Relaxed surfaces of NiGa2O4 (Imma)

Miller indices refer to the conventional cell with roughly a = 5.8 Å, b = 5.9 Å, c = 8.2 Å. A slab's termination, or an adsorbate's site, needn't be the most stable one. Unless it was free, the lattice is the bulk crystal's, which may come from another functional.

A (001) slab (16 Ga, 8 Ni and 32 O atoms), relaxed in r2SCAN:
56
Lattice="5.7822 0 0 0 5.907 0 0 0 30.4821" pbc="T T F"
O 1.312 4.482 6.787
O 4.47 4.482 6.787
Ga 2.891 4.483 7.453
Ga 0 4.483 7.983
O 2.891 0.013 8.943
O 2.891 3.045 8.943
Ni 1.497 1.53 9.045
Ni 4.285 1.53 9.045
O 0 0.143 9.138
O 0 2.917 9.138
Ga 2.891 4.482 10.156
Ga 0 0.062 11.082
O 1.38 1.53 11.084
O 4.402 1.53 11.084
Ga 0 2.998 11.082
O 1.333 4.483 11.16
O 4.449 4.483 11.16
Ga 2.891 1.53 12.217
O 0 0.023 13.058
O 0 3.036 13.058
Ni 1.431 4.483 13.19
Ni 4.351 4.483 13.19
O 2.891 0.007 13.284
O 2.891 3.053 13.284
Ga 0 1.53 14.141
Ga 2.891 0.053 15.241
O 1.531 1.53 15.246
O 4.252 1.53 15.246
Ga 2.891 3.007 15.241
O 1.531 4.484 15.236
O 4.252 4.484 15.236
Ga 0 4.484 16.342
O 2.891 0.1 17.199
O 2.891 2.961 17.198
Ni 1.431 1.53 17.293
Ni 4.351 1.53 17.293
O 0 0.083 17.425
O 0 2.977 17.425
Ga 2.891 4.484 18.266
O 1.333 1.53 19.323
O 4.449 1.53 19.323
Ga 0 0.044 19.4
Ga 0 3.016 19.4
O 1.381 4.484 19.398
O 4.402 4.484 19.398
Ga 2.891 1.53 20.326
O 0 3.097 21.344
O 0 5.871 21.345
Ni 1.497 4.484 21.438
Ni 4.285 4.484 21.438
O 2.891 0.093 21.54
O 2.891 2.967 21.54
Ga 0 1.531 22.5
Ga 2.891 1.532 23.029
O 1.312 1.532 23.696
O 4.47 1.532 23.696

A (001) slab (16 Ga, 8 Ni and 32 O atoms, net moment 2 μB), relaxed in r2SCAN with the first 21 atoms held:
56
Lattice="5.7822 0 0 0 5.907 0 0 0 29.381" pbc="T T F"
Ga 2.891 1.477 12.213
O 0 2.997 13.075
O 0 5.864 13.075
Ni 1.446 4.43 13.18
Ni 4.337 4.43 13.18
O 2.891 2.997 13.286
O 2.891 5.864 13.286
Ga 0 1.477 14.148
Ga 2.891 0 15.241
O 1.531 1.477 15.249
O 4.251 1.477 15.249
Ga 2.891 2.953 15.241
O 1.531 4.43 15.233
O 4.251 4.43 15.233
Ga 0 4.43 16.334
O 2.891 0.043 17.196
O 2.891 2.91 17.196
Ni 1.446 1.477 17.302
Ni 4.337 1.477 17.302
O 0 0.043 17.407
O 0 2.91 17.407
O 1.593 4.43 6.981
O 4.189 4.43 6.981
O 1.691 1.477 7.079
O 4.092 1.477 7.079
Ga 2.891 3.003 7.163
Ga 2.891 5.857 7.163
Ga 0 4.43 7.971
Ni 1.44 1.477 9.017
Ni 4.342 1.477 9.017
O 0 0.032 9.131
O 2.891 0.046 9.094
O 0 2.922 9.131
O 2.891 2.908 9.094
Ga 2.891 4.43 10.118
Ga 0 0.001 11.098
O 1.352 1.477 11.106
O 4.43 1.477 11.106
Ga 0 2.952 11.098
O 1.34 4.43 11.16
O 4.443 4.43 11.16
Ga 2.891 4.43 18.264
Ga 0 0.002 19.348
Ga 0 2.951 19.348
O 1.341 1.477 19.38
O 4.441 1.477 19.38
O 1.354 4.43 19.363
O 4.429 4.43 19.363
Ga 2.891 1.477 20.511
O 0 3.074 21.346
O 0 5.786 21.346
Ni 1.534 4.43 21.375
Ni 4.248 4.43 21.375
O 2.891 3.019 21.516
O 2.891 5.841 21.516
Ga 0 1.477 22.282

A (110) slab (24 Ga, 12 Ni and 48 O atoms), relaxed in r2SCAN:
84
Lattice="8.2433 0 0 0 8.2659 0 0 0 26.3761" pbc="T T F"
Ga 5.724 1.626 7.844
O 5.987 3.586 7.799
O 6.34 8.198 7.837
O 1.927 8.206 7.926
O 8.198 1.834 7.97
Ni 1.99 1.938 8.038
O 2.233 3.862 8.045
O 4.203 5.972 7.996
O 3.976 1.964 8.129
Ni 6.109 6.198 8.053
O 8.024 6.288 8.136
Ga 4.045 4.106 8.16
Ga 0.073 8.161 8.152
Ga 3.013 7.085 8.912
Ga 7.368 3.091 9.027
O 6.076 1.87 9.926
Ni 2.073 4.014 10.047
Ga 0.017 6.086 10.016
Ga 4.014 1.9 10.129
O 2.092 1.95 10.088
O 4.136 3.889 10.109
O 1.963 6.052 10.088
O 6.244 6.066 10.061
Ni 6.164 8.084 10.102
O 8.194 8.088 10.127
O 4.114 8.173 10.13
O 0.039 4.114 10.181
Ga 1.062 0.876 11.18
Ga 5.204 4.997 11.156
O 4.12 1.813 12.096
Ni 6.172 1.88 12.122
O 1.949 3.993 12.131
Ni 2.047 6.031 12.131
O 8.239 5.969 12.084
Ga 4.096 8.062 12.134
O 6.058 8.12 12.117
O 8.205 1.972 12.233
O 6.288 3.901 12.186
Ga 0 3.983 12.179
O 4.098 6.074 12.217
O 2.15 8.059 12.222
Ga 3.023 2.911 13.194
Ga 7.145 7.028 13.181
O 4.083 7.967 14.143
O 6.271 1.88 14.154
Ga 8.217 1.877 14.242
Ni 6.169 3.908 14.245
O 8.22 3.865 14.158
O 6.071 5.946 14.245
O 2.167 6.038 14.19
Ga 4.122 5.956 14.197
O 1.936 1.819 14.259
O 4.117 3.97 14.291
Ni 2.051 8.059 14.254
O 8.242 8.126 14.279
Ga 5.183 0.798 15.196
Ga 1.083 4.942 15.22
O 8.235 1.766 16.246
O 4.072 1.851 16.249
O 4.161 5.825 16.195
Ga 8.136 8.039 16.247
Ni 2.042 1.856 16.274
O 2.122 3.874 16.314
O 6.085 3.887 16.288
Ni 6.194 5.925 16.329
O 0.014 6.051 16.267
O 6.214 7.989 16.287
Ga 4.139 3.853 16.36
O 1.954 8.069 16.45
Ga 3.246 6.848 17.349
Ga 7.135 2.854 17.464
Ga 4.195 1.778 18.224
O 3.902 3.651 18.24
Ga 8.167 5.833 18.216
O 8.098 7.975 18.247
Ni 1.988 3.741 18.323
O 6.354 6.077 18.331
Ni 6.112 8.001 18.338
O 6.048 1.734 18.45
O 0.082 3.967 18.38
O 4.077 8.105 18.406
Ga 1.602 0.047 18.532
O 2.218 1.742 18.539
O 1.865 6.353 18.576

A (211) slab (40 Ga, 20 Ni and 80 O atoms), relaxed in r2SCAN with the first 48 atoms held:
140
Lattice="10.1412 0 0 -3.26 11.2094 0 0 0 26.3424" pbc="T T F"
Ga 3.35 3.909 11.374
Ga 1.72 9.513 11.374
O 5.847 0.03 11.922
O 4.965 2.963 11.944
O 4.217 5.634 11.922
O 3.335 8.568 11.944
O 0.066 2.858 12.007
O -1.564 8.463 12.007
O 0.776 0.118 12.069
O -0.854 5.723 12.069
Ga 8.45 2.335 12.322
Ga 6.82 7.939 12.322
Ga 1.63 1.852 12.613
Ni 0.815 4.654 12.613
Ni 5.886 4.654 12.613
Ga 0 7.457 12.613
Ni -0.815 10.259 12.613
Ni 4.256 10.259 12.613
Ga 4.952 1.369 12.903
Ga 3.322 6.974 12.903
O 3.194 0.846 13.218
O 2.484 3.585 13.156
O 1.564 6.451 13.218
O 0.854 9.19 13.156
O 8.436 0.741 13.282
O 7.555 3.674 13.303
O 6.806 6.346 13.282
O 5.925 9.279 13.303
Ga 8.421 5.4 13.851
Ga 6.791 11.005 13.851
O 0.776 1.521 14.399
O -0.106 4.454 14.42
O -0.854 7.126 14.399
O -1.736 10.059 14.42
O 5.847 1.61 14.546
O 5.136 4.349 14.484
O 4.217 7.214 14.546
O 3.506 9.954 14.484
Ga 3.379 3.826 14.799
Ga 1.749 9.431 14.799
Ni 2.445 0.541 15.089
Ni 7.516 0.541 15.089
Ga 6.701 3.343 15.089
Ni 0.815 6.146 15.089
Ni 5.886 6.146 15.089
Ga 5.071 8.948 15.089
Ga -0.119 2.86 15.38
Ga -1.749 8.465 15.38
O 3.755 5.415 6.785
O 2.125 11.019 6.785
O -1.53 5.477 7.02
O -3.16 11.081 7.02
O -0.699 2.771 7.255
O -2.329 8.375 7.255
Ni 5.917 1.417 7.549
Ni 4.287 7.022 7.549
Ni 0.839 1.616 7.697
Ga 7.041 4.938 7.677
Ni -0.791 7.221 7.697
Ga 5.411 10.543 7.677
Ga -0.069 4.466 7.776
Ga -1.699 10.071 7.776
Ga 3.146 4.408 8.078
Ga 1.516 10.012 8.078
O 2.447 0.498 8.19
O 6.706 3.219 8.162
O 1.624 3.448 8.172
O 0.817 6.102 8.19
O 5.076 8.824 8.162
O -0.006 9.053 8.172
O 7.594 0.662 8.336
O 5.964 6.267 8.336
Ga 8.463 2.377 8.837
Ga 6.833 7.982 8.837
O 5.1 1.314 9.409
O 3.47 6.919 9.409
O -0.079 1.429 9.495
O -0.939 4.124 9.516
O -1.709 7.034 9.495
O -2.569 9.728 9.517
O 4.218 4.238 9.598
O 2.588 9.843 9.598
Ga 3.295 0.848 9.808
Ga 1.665 6.453 9.807
Ni 0.8 3.149 10.138
Ni 5.852 3.111 10.089
Ni 4.222 8.716 10.089
Ni -0.83 8.753 10.138
Ga 6.687 0.369 10.183
Ga 5.057 5.974 10.183
Ga 8.378 5.477 10.505
Ga 6.748 11.082 10.505
O 7.544 2.078 10.63
O 5.914 7.683 10.63
O 6.614 4.916 10.681
O 4.984 10.521 10.681
O 2.473 2.197 10.796
O 1.735 4.844 10.758
O 0.843 7.801 10.796
O 0.105 10.449 10.758
O 7.545 5.095 15.618
O 5.915 10.7 15.618
O 3.354 2.24 15.716
O 8.252 2.332 15.676
O 2.536 5.194 15.657
O 1.724 7.845 15.716
O 6.622 7.936 15.676
O 0.906 10.799 15.657
Ga 4.913 1.207 16.38
Ga 3.283 6.812 16.38
O 5.847 2.974 16.863
O 4.217 8.578 16.863
O 1.674 0.273 17.046
O 6.647 0.372 16.953
O 0.791 3.106 16.953
O 0.044 5.878 17.046
O 5.017 5.976 16.953
O -0.839 8.71 16.953
Ga 8.401 5.445 17.36
Ga 6.771 11.049 17.36
Ni 2.45 2.088 17.513
Ga 4.737 4.274 17.509
Ni 0.82 7.692 17.513
Ga 3.107 9.879 17.509
Ni 7.553 2.084 17.56
Ni 5.923 7.689 17.56
O 4.007 1.001 18.028
Ga 1.597 4.92 18.048
O 2.377 6.606 18.028
Ga -0.033 10.524 18.048
O 3.182 3.808 18.165
O 8.229 3.812 18.199
O 1.552 9.412 18.165
O 6.599 9.417 18.199
O 9.207 1.235 18.287
O 7.577 6.84 18.288
Ga -0.283 2.964 18.563
Ga -1.913 8.569 18.563
O 0.75 4.1 19.452
O -0.88 9.705 19.452

A (121) slab (40 Ga, 20 Ni and 80 O atoms), relaxed in r2SCAN:
140
Lattice="10.0691 0 0 3.4282 11.1591 0 0 0 26.5088" pbc="T T F"
Ni 7.716 5.331 7.287
O 7.694 0.785 7.466
O 8.526 3.629 7.53
O 10.447 8.93 7.489
O 4.375 6.169 7.619
O 9.343 6.171 7.594
O 2.613 0.616 7.678
O 3.608 3.398 7.738
O 5.412 9.02 7.724
Ga 0.971 1.018 8.222
Ga 2.76 6.643 8.228
Ni 5.927 7.289 8.244
Ga 11.39 10.314 8.155
Ni 4.238 1.647 8.261
Ga 4.934 4.485 8.349
Ga 10.008 4.517 8.305
Ga 6.769 10.107 8.333
Ga 7.667 2.238 8.499
Ga 9.452 7.827 8.503
O 10.86 2.755 8.845
O 11.694 5.319 8.77
O 6.615 5.429 8.789
O 13.324 10.883 8.761
O 8.368 11 8.76
O 5.895 2.768 8.908
O 7.643 8.264 8.896
O 2.623 8.252 8.972
Ni 2.569 3.625 9.443
Ni 4.288 9.239 9.417
O 3.485 1.948 10.141
O 9.319 4.637 10.118
O 5.228 7.511 10.128
O 10.996 10.231 10.072
O 8.536 1.946 10.175
O 4.26 4.632 10.173
O 10.263 7.481 10.19
O 5.986 10.194 10.162
Ga 7.54 5.159 10.449
Ga 9.205 10.75 10.381
Ni 9.232 0.098 10.703
Ga 5.091 2.881 10.746
Ga 6.824 8.466 10.727
Ga 11.828 8.496 10.706
Ga 10.102 2.901 10.774
Ni 10.982 5.679 10.754
Ga 2.614 0.634 11.13
Ga 4.324 6.236 11.147
O 1.637 3.859 11.284
O 3.353 9.461 11.274
O 0.817 1.161 11.375
O 5.862 1.175 11.409
O 6.677 3.831 11.388
O 2.538 6.732 11.419
O 7.588 6.746 11.415
O 8.396 9.404 11.38
Ni 7.605 2.107 11.977
Ni 9.331 7.693 11.976
O 8.531 0.403 12.62
O 4.308 3.061 12.599
O 9.329 3.054 12.609
O 10.237 5.973 12.629
O 6.022 8.634 12.589
O 11.054 8.642 12.582
O 3.487 0.36 12.732
O 5.206 5.938 12.736
Ga 2.529 3.596 12.918
Ga 4.241 9.175 12.886
Ni 7.66 9.703 13.245
Ga 5.088 1.334 13.254
Ga 10.123 1.334 13.254
Ni 5.945 4.124 13.264
Ga 6.802 6.914 13.254
Ga 11.837 6.914 13.254
Ga 9.364 4.653 13.622
Ga 11.076 10.232 13.59
O 6.689 2.308 13.776
O 8.398 7.89 13.772
O 1.646 2.265 13.889
O 2.55 5.186 13.927
O 7.582 5.194 13.919
O 3.367 7.855 13.88
O 4.275 10.774 13.9
O 9.296 10.767 13.909
Ni 2.572 0.561 14.531
Ni 4.273 6.134 14.532
O 4.314 1.494 15.099
O 9.36 1.508 15.134
O 5.209 4.424 15.128
O 6.017 7.082 15.093
O 11.067 7.096 15.089
O 6.927 9.997 15.121
O 10.251 4.367 15.234
O 11.968 9.968 15.224
Ga 7.562 2.035 15.379
Ga 9.28 7.591 15.362
Ga 3.503 10.927 15.734
Ni 0.944 2.571 15.805
Ga 1.777 5.331 15.802
Ga 6.78 5.362 15.781
Ni 2.623 8.149 15.754
Ga 8.513 10.947 15.762
Ga 4.399 3.078 16.127
Ga 6.065 8.669 16.059
O 1.641 0.723 16.334
O 7.619 3.634 16.346
O 3.341 6.347 16.319
O 9.344 9.196 16.336
O 6.691 0.72 16.367
O 2.608 3.596 16.436
O 8.376 6.317 16.38
O 4.286 9.19 16.391
Ni 9.316 4.589 17.092
Ni 11.036 10.203 17.066
O 10.981 5.576 17.536
O 5.962 5.564 17.612
O 7.709 11.059 17.601
O 5.237 2.827 17.748
O 10.349 2.945 17.747
O 6.989 8.399 17.72
O 11.979 8.509 17.738
O 12.813 11.073 17.663
Ga 2.509 0.431 18.01
Ga 4.153 6 18.005
Ni 5.938 1.022 18.248
Ga 6.836 3.721 18.175
Ga 3.597 9.311 18.203
Ga 8.67 9.343 18.159
Ga 9.205 1.65 18.286
Ni 7.677 6.539 18.264
Ga 10.845 7.185 18.28
Ga 2.215 3.514 18.353
O 7.564 2.052 18.83
O 8.193 4.808 18.784
O 9.996 10.429 18.77
O 4.261 7.657 18.915
O 9.229 7.659 18.889
O 2.483 1.884 19.042
O 3.157 4.898 19.02
O 5.078 10.199 18.979
Ni 5.889 8.497 19.222
